Relaxed structures from a DFT study of CHC adsorbed on Si-terminated tetragonal WSi2(112)

They can include metastable forms and reference structures, such as a clean host or a free molecule. Learned potentials proposed many of the starting structures, and made any amorphous part.

A slab (C2HSi60W24), relaxed in rev-vdW-DF2 with the first 48 atoms held:
87
Lattice="12.8777 0 0 -3.2607 9.6582 0 0 0 25" pbc="T T F"
Si 3.079 3.092 6
Si 9.518 3.092 6
Si -0.154 6.311 6
Si 6.285 6.311 6
Si 3.051 9.531 6
Si 9.49 9.531 6
Si 5.51 2.3 6.67
Si 11.949 2.3 6.67
Si 2.276 5.519 6.67
Si 8.715 5.519 6.67
Si -0.957 8.739 6.67
Si 5.482 8.739 6.67
W 1.479 1.485 7.322
W 7.918 1.485 7.322
W 4.685 4.705 7.322
W 11.124 4.705 7.322
W 1.451 7.924 7.322
W 7.89 7.924 7.322
Si 3.887 0.671 7.973
Si 10.326 0.671 7.973
Si 0.654 3.89 7.973
Si 7.093 3.89 7.973
Si 3.86 7.109 7.973
Si 10.299 7.109 7.973
Si 3.085 3.098 8.643
Si 9.524 3.098 8.643
Si -0.148 6.317 8.643
Si 6.29 6.317 8.643
Si 3.057 9.537 8.643
Si 9.496 9.537 8.643
W 5.493 2.283 9.294
W 11.932 2.283 9.294
W 2.26 5.503 9.294
W 8.699 5.503 9.294
W -0.973 8.722 9.294
W 5.465 8.722 9.294
Si 1.462 1.468 9.946
Si 7.901 1.468 9.946
Si 4.668 4.688 9.946
Si 11.107 4.688 9.946
Si 1.435 7.907 9.946
Si 7.874 7.907 9.946
Si 3.893 0.676 10.616
Si 10.332 0.676 10.616
Si 0.66 3.896 10.616
Si 7.099 3.896 10.616
Si 3.866 7.115 10.616
Si 10.304 7.115 10.616
W 3.079 3.084 11.276
W 9.514 3.085 11.294
W -0.153 6.31 11.274
W 6.279 6.318 11.278
W 3.051 9.537 11.29
W 9.492 9.524 11.282
Si 5.482 2.318 11.888
Si 11.947 2.306 11.889
Si 2.277 5.509 11.875
Si 8.738 5.5 11.918
Si -0.958 8.738 11.886
Si 5.472 8.738 11.883
Si 7.924 1.463 12.689
Si 1.428 7.87 12.738
Si 7.893 7.916 12.664
Si 1.478 1.455 12.754
Si 4.663 4.662 12.763
Si 11.08 4.658 12.856
W 7.089 3.985 13.123
W 3.937 0.707 13.215
W 10.362 0.676 13.179
W 0.696 3.915 13.166
W 3.913 7.141 13.198
W 10.319 7.123 13.205
Si 3.094 3.032 13.909
Si -0.145 6.247 13.893
Si 6.3 6.292 13.891
Si 3.037 9.401 13.877
Si 9.494 9.473 13.901
Si 9.647 2.958 13.997
Si 6.098 2.018 14.421
Si -0.695 2.199 14.399
Si 2.519 5.384 14.378
Si -0.75 8.647 14.369
Si 5.704 8.647 14.388
Si 8.626 5.677 14.53
C 8.33 3.825 14.991
C 6.991 3.387 15.353
H 6.395 4.031 16.012

A slab (C2HSi60W24), relaxed in rev-vdW-DF2 with the first 48 atoms held:
87
Lattice="12.8777 0 0 -3.2607 9.6582 0 0 0 25" pbc="T T F"
Si 3.079 3.092 6
Si 9.518 3.092 6
Si -0.154 6.311 6
Si 6.285 6.311 6
Si 3.051 9.531 6
Si 9.49 9.531 6
Si 5.51 2.3 6.67
Si 11.949 2.3 6.67
Si 2.276 5.519 6.67
Si 8.715 5.519 6.67
Si -0.957 8.739 6.67
Si 5.482 8.739 6.67
W 1.479 1.485 7.322
W 7.918 1.485 7.322
W 4.685 4.705 7.322
W 11.124 4.705 7.322
W 1.451 7.924 7.322
W 7.89 7.924 7.322
Si 3.887 0.671 7.973
Si 10.326 0.671 7.973
Si 0.654 3.89 7.973
Si 7.093 3.89 7.973
Si 3.86 7.109 7.973
Si 10.299 7.109 7.973
Si 3.085 3.098 8.643
Si 9.524 3.098 8.643
Si -0.148 6.317 8.643
Si 6.29 6.317 8.643
Si 3.057 9.537 8.643
Si 9.496 9.537 8.643
W 5.493 2.283 9.294
W 11.932 2.283 9.294
W 2.26 5.503 9.294
W 8.699 5.503 9.294
W -0.973 8.722 9.294
W 5.465 8.722 9.294
Si 1.462 1.468 9.946
Si 7.901 1.468 9.946
Si 4.668 4.688 9.946
Si 11.107 4.688 9.946
Si 1.435 7.907 9.946
Si 7.874 7.907 9.946
Si 3.893 0.676 10.616
Si 10.332 0.676 10.616
Si 0.66 3.896 10.616
Si 7.099 3.896 10.616
Si 3.866 7.115 10.616
Si 10.304 7.115 10.616
W 3.083 3.096 11.294
W 9.517 3.083 11.266
W -0.154 6.309 11.276
W 6.285 6.313 11.258
W 3.048 9.53 11.297
W 9.482 9.525 11.268
Si 5.504 2.295 11.902
Si 11.927 2.308 11.876
Si 2.267 5.511 11.906
Si 8.716 5.52 11.872
Si -0.964 8.723 11.874
Si 5.478 8.737 11.873
Si 4.725 4.715 12.593
Si 1.429 1.406 12.652
Si 7.897 1.46 12.781
Si 11.098 4.672 12.789
Si 1.446 7.883 12.768
Si 7.864 7.886 12.774
W 3.908 0.706 13.179
W 10.35 0.699 13.184
W 0.699 3.925 13.201
W 7.128 3.909 13.158
W 3.892 7.124 13.193
W 10.322 7.142 13.18
Si 9.516 3.053 13.885
Si 6.269 6.246 13.886
Si -0.156 6.253 13.9
Si 3.038 9.508 13.925
Si 9.491 9.466 13.899
Si 2.856 2.842 13.951
Si 5.607 8.7 14.35
Si -0.674 2.165 14.358
Si 8.827 5.485 14.358
Si -0.692 8.607 14.363
Si 5.582 2.334 14.491
Si 2.64 5.359 14.518
C 3.65 3.956 15.28
C 4.787 3.47 15.831
H 5.331 3.902 16.679
